Relaxed point defects in PbSe (Cmcm)

Each is one defect in a periodic cell, named by the atoms that it adds and removes. Nearby atoms may have rearranged, and its site needn't be the most stable one. Unless it was free, the lattice is the bulk crystal's, which may come from another functional.

K in place of one Pb atom (KPb23Se24, charge -1), relaxed in r2SCAN+rVV10:
48
Lattice="0 -11.9976 0 -6.414 -5.9988 8.8628 -6.414 -5.9988 -8.8628" pbc="T T T"
K -6.42 -16.749 -7.771
Se -6.418 -13.496 -7.695
Pb -8.519 -13.507 -5.557
Pb -4.335 -13.526 -5.562
Se -6.42 -10.279 -5.597
Se -8.593 -16.299 -5.508
Pb -6.402 -7.51 -5.461
Se -4.231 -4.315 -5.498
Pb -6.42 -16.419 -3.355
Se -8.547 -19.617 -3.287
Se -6.418 -13.614 -3.289
Pb -4.254 -10.473 -3.339
Pb -8.59 -10.444 -3.328
Se -4.287 -7.651 -3.299
Se -10.66 -10.372 -1.194
Se -2.187 -10.394 -1.209
Pb -10.746 -19.578 -1.058
Se -8.551 -16.332 -1.139
Pb -8.581 -13.53 -1.08
Pb -4.244 -13.544 -1.079
Se -6.417 -10.34 -1.128
Pb -2.082 -7.608 -1.053
Pb -6.422 -7.535 -1.09
Se -4.282 -4.349 -1.143
Se -8.55 -19.644 1.141
Pb -10.748 -16.469 1.073
Pb -6.414 -16.46 1.075
Se -6.409 -13.65 1.141
Se -10.693 -13.625 1.145
Se -2.137 -13.626 1.143
Pb -8.572 -10.449 1.088
Pb -4.256 -10.45 1.092
Se -4.279 -7.646 1.142
Pb -2.074 -4.471 1.065
Se -8.54 -16.362 3.289
Pb -8.577 -13.565 3.314
Pb -4.251 -13.547 3.318
Se -6.412 -10.36 3.276
Se -4.289 -4.35 3.285
Pb -6.424 -7.557 3.352
Pb -6.408 -16.469 5.515
Pb -8.598 -10.501 5.487
Pb -4.225 -10.472 5.48
Se -8.539 -19.676 5.58
Se -6.407 -13.657 5.575
Se -4.288 -7.64 5.583
Se -6.408 -10.322 7.745
Pb -6.436 -7.547 7.707

K in place of one Pb atom (KPb23Se24, charge +1), relaxed in r2SCAN+rVV10:
48
Lattice="0 -11.9976 0 -6.414 -5.9988 8.8628 -6.414 -5.9988 -8.8628" pbc="T T T"
K -6.612 -17.137 -7.962
Se -5.972 -14.105 -7.29
Se -4.725 -15.729 -5.991
Se -6.413 -10.413 -5.658
Se -8.576 -16.365 -5.523
Pb -8.469 -13.577 -5.468
Pb -6.496 -7.649 -5.509
Pb -4.046 -13.009 -5.258
Pb -6.44 -16.368 -3.406
Se -8.555 -19.62 -3.271
Se -6.397 -13.555 -3.251
Pb -8.608 -10.456 -3.32
Se -4.274 -7.484 -3.286
Pb -4.403 -10.285 -3.222
Se -2.269 -10.378 -1.258
Se -8.519 -16.308 -1.193
Se -10.665 -10.392 -1.208
Pb -2.234 -7.617 -1.191
Pb -8.536 -13.483 -1.079
Pb -4.24 -13.529 -1.057
Se -6.469 -10.258 -1.083
Se -4.265 -4.336 -1.149
Pb -10.685 -19.605 -1.046
Pb -6.46 -7.428 -1.042
Pb -10.603 -16.382 1.069
Pb -6.409 -16.435 1.075
Se -2.152 -13.741 1.131
Se -10.68 -13.586 1.14
Se -6.411 -13.62 1.136
Pb -4.312 -10.441 1.12
Pb -8.624 -10.333 1.073
Se -4.251 -7.641 1.139
Pb -2.225 -4.556 1.091
Se -8.541 -19.526 1.157
Se -8.555 -16.322 3.281
Pb -4.281 -13.581 3.318
Pb -8.491 -13.507 3.31
Se -6.446 -10.346 3.285
Pb -6.319 -7.538 3.348
Se -4.297 -4.391 3.293
Pb -4.181 -10.562 5.438
Se -8.465 -19.68 5.639
Pb -6.426 -16.497 5.552
Se -6.437 -13.688 5.55
Pb -8.456 -10.477 5.604
Se -4.235 -7.703 5.553
Se -6.439 -10.543 7.68
Pb -6.3 -7.767 7.689

K in place of one Pb atom (KPb23Se24, charge +1), relaxed in HSE06:
48
Lattice="0 -11.9976 0 -6.414 -5.9988 8.8628 -6.414 -5.9988 -8.8628" pbc="T T T"
K -6.622 -17.124 -7.97
Se -5.958 -14.098 -7.281
Se -4.732 -15.691 -5.993
Se -6.412 -10.414 -5.659
Se -8.585 -16.352 -5.501
Pb -8.467 -13.588 -5.472
Pb -6.495 -7.668 -5.505
Pb -4.04 -13.008 -5.258
Pb -6.44 -16.353 -3.386
Se -8.552 -19.625 -3.266
Se -6.39 -13.563 -3.258
Pb -8.604 -10.448 -3.329
Se -4.274 -7.502 -3.276
Pb -4.405 -10.286 -3.228
Se -2.284 -10.378 -1.279
Se -8.514 -16.307 -1.192
Se -10.651 -10.384 -1.23
Pb -2.242 -7.629 -1.201
Pb -10.683 -19.61 -1.059
Pb -8.536 -13.501 -1.083
Pb -4.235 -13.546 -1.053
Se -6.471 -10.255 -1.089
Se -4.261 -4.333 -1.144
Pb -6.457 -7.441 -1.036
Pb -10.608 -16.373 1.084
Pb -6.406 -16.423 1.083
Se -2.151 -13.747 1.14
Se -10.681 -13.596 1.132
Se -6.413 -13.621 1.139
Pb -4.314 -10.429 1.125
Pb -8.62 -10.312 1.071
Se -4.249 -7.646 1.144
Pb -2.218 -4.539 1.097
Se -8.551 -19.527 1.159
Se -8.56 -16.326 3.266
Pb -4.283 -13.596 3.32
Pb -8.496 -13.533 3.313
Se -6.448 -10.34 3.28
Pb -6.315 -7.55 3.34
Se -4.295 -4.391 3.286
Pb -4.189 -10.552 5.448
Pb -6.434 -16.48 5.543
Se -8.466 -19.68 5.643
Se -6.439 -13.69 5.553
Pb -8.446 -10.467 5.623
Se -4.233 -7.709 5.55
Se -6.442 -10.537 7.682
Pb -6.299 -7.782 7.678

K in place of one Pb atom (KPb23Se24, charge -1), relaxed in HSE06:
48
Lattice="0 -11.9976 0 -6.414 -5.9988 8.8628 -6.414 -5.9988 -8.8628" pbc="T T T"
K -6.417 -16.733 -7.769
Se -6.422 -13.48 -7.696
Pb -8.515 -13.514 -5.568
Pb -4.344 -13.533 -5.575
Se -6.418 -10.287 -5.604
Se -8.613 -16.289 -5.494
Se -4.207 -4.305 -5.481
Pb -6.4 -7.534 -5.449
Pb -6.419 -16.405 -3.35
Se -8.546 -19.622 -3.279
Se -6.419 -13.617 -3.288
Pb -4.257 -10.458 -3.341
Pb -8.583 -10.433 -3.329
Se -4.286 -7.657 -3.293
Se -10.642 -10.366 -1.212
Se -2.205 -10.388 -1.223
Pb -10.75 -19.585 -1.058
Se -8.552 -16.328 -1.14
Pb -4.248 -13.555 -1.081
Pb -8.586 -13.543 -1.087
Se -6.417 -10.337 -1.134
Pb -2.084 -7.614 -1.053
Pb -6.421 -7.55 -1.096
Se -4.281 -4.343 -1.144
Se -8.548 -19.645 1.146
Pb -10.752 -16.454 1.077
Pb -6.412 -16.446 1.081
Se -6.412 -13.654 1.145
Se -10.689 -13.637 1.149
Se -2.14 -13.64 1.147
Pb -8.569 -10.436 1.086
Pb -4.258 -10.436 1.093
Se -4.278 -7.648 1.145
Pb -2.068 -4.459 1.07
Se -8.545 -16.357 3.286
Pb -8.579 -13.577 3.314
Pb -4.255 -13.564 3.319
Se -6.415 -10.36 3.273
Pb -6.423 -7.571 3.348
Se -4.284 -4.35 3.282
Pb -6.405 -16.453 5.51
Pb -8.588 -10.489 5.496
Pb -4.232 -10.46 5.487
Se -8.544 -19.68 5.58
Se -6.41 -13.657 5.585
Se -4.282 -7.643 5.582
Pb -6.436 -7.576 7.686
Se -6.41 -10.33 7.754

K in place of one Pb atom (KPb23Se24, atomic moments summing to 0.7 μB), relaxed in HSE06:
48
Lattice="0 -11.9976 0 -6.414 -5.9988 8.8628 -6.414 -5.9988 -8.8628" pbc="T T T"
K -6.417 -16.694 -7.773
Se -6.411 -13.413 -7.716
Pb -8.532 -13.552 -5.55
Se -6.416 -10.29 -5.606
Se -8.622 -16.321 -5.506
Pb -4.333 -13.514 -5.545
Pb -6.39 -7.537 -5.467
Se -4.211 -4.303 -5.491
Pb -4.264 -10.435 -3.354
Se -8.543 -19.582 -3.289
Pb -6.425 -16.37 -3.348
Se -6.424 -13.583 -3.3
Pb -8.574 -10.415 -3.345
Se -4.286 -7.625 -3.292
Se -10.644 -10.387 -1.215
Se -2.201 -10.407 -1.234
Se -4.283 -4.344 -1.162
Pb -10.74 -19.623 -1.055
Se -8.55 -16.334 -1.149
Pb -4.254 -13.553 -1.095
Pb -8.582 -13.539 -1.077
Se -6.414 -10.34 -1.143
Pb -2.108 -7.636 -1.063
Pb -6.418 -7.544 -1.09
Se -8.558 -19.609 1.14
Pb -10.757 -16.442 1.061
Pb -6.409 -16.442 1.078
Se -10.683 -13.605 1.13
Se -6.41 -13.643 1.143
Pb -8.578 -10.4 1.092
Pb -4.266 -10.424 1.094
Pb -2.064 -4.476 1.062
Se -2.147 -13.631 1.156
Se -4.28 -7.633 1.161
Se -8.538 -16.359 3.277
Pb -8.582 -13.578 3.289
Pb -4.27 -13.589 3.295
Se -6.419 -10.36 3.255
Pb -6.437 -7.565 3.347
Se -4.284 -4.373 3.275
Pb -6.402 -16.445 5.509
Pb -8.59 -10.479 5.499
Pb -4.238 -10.455 5.492
Se -8.539 -19.669 5.583
Se -6.418 -13.641 5.608
Se -4.278 -7.624 5.565
Se -6.415 -10.322 7.739
Pb -6.454 -7.565 7.7
